Relaxed structures: P63/mmc Ti2GaC(0001) on Fm-3m TaN(100)

6 cells of Ti2GaC(0001) on 5 of TaN(100), with [11-20] along [011]; the film is strained by +1.3% and −2.6% in the plane and +0.5% along its normal. The learned potential PET-MAD placed the film on the substrate, for up to three pairs of terminations. DFT then relaxed up to 6 Å on each side of the interface, with the rest of the substrate held and the rest of the film rigid, and the same atoms of each slab alone.

The strained slab of P63/mmc Ti2GaC(0001) alone (12 C, 12 Ga and 24 Ti atoms), relaxed in r2SCAN+rVV10:
48
Lattice="3.1032 0 0 0 15.5158 0 0 0 25.6" pbc="T T F"
Ti 2.9 1.509 7.256
Ti 1.349 4.095 7.256
Ti 2.9 6.681 7.256
Ti 1.349 9.267 7.256
Ti 2.9 11.853 7.256
Ti 1.349 14.439 7.256
C 1.349 2.364 8.383
C 2.9 4.95 8.383
C 1.349 7.536 8.383
C 2.9 10.122 8.383
C 1.349 12.708 8.383
C 2.9 15.294 8.383
Ti 1.349 0.635 9.551
Ti 2.9 3.221 9.551
Ti 1.349 5.807 9.551
Ti 2.9 8.393 9.551
Ti 1.349 10.979 9.551
Ti 2.9 13.565 9.551
Ga 2.9 1.467 11.733
Ga 1.348 4.053 11.733
Ga 2.9 6.639 11.733
Ga 1.348 9.225 11.733
Ga 2.9 11.811 11.733
Ga 1.348 14.396 11.733
Ti 1.35 0.62 13.895
Ti 2.902 3.206 13.895
Ti 1.35 5.792 13.895
Ti 2.902 8.378 13.895
Ti 1.35 10.964 13.895
Ti 2.902 13.55 13.895
C 1.351 2.348 15.042
C 2.902 4.934 15.042
C 1.351 7.52 15.042
C 2.902 10.106 15.042
C 1.351 12.692 15.042
C 2.902 15.278 15.042
Ti 2.903 1.493 16.201
Ti 1.351 4.079 16.201
Ti 2.903 6.665 16.201
Ti 1.351 9.251 16.201
Ti 2.903 11.837 16.201
Ti 1.351 14.423 16.201
Ga 1.351 0.644 18.337
Ga 2.903 3.23 18.337
Ga 1.351 5.816 18.337
Ga 2.903 8.402 18.337
Ga 1.351 10.988 18.337
Ga 2.903 13.574 18.337
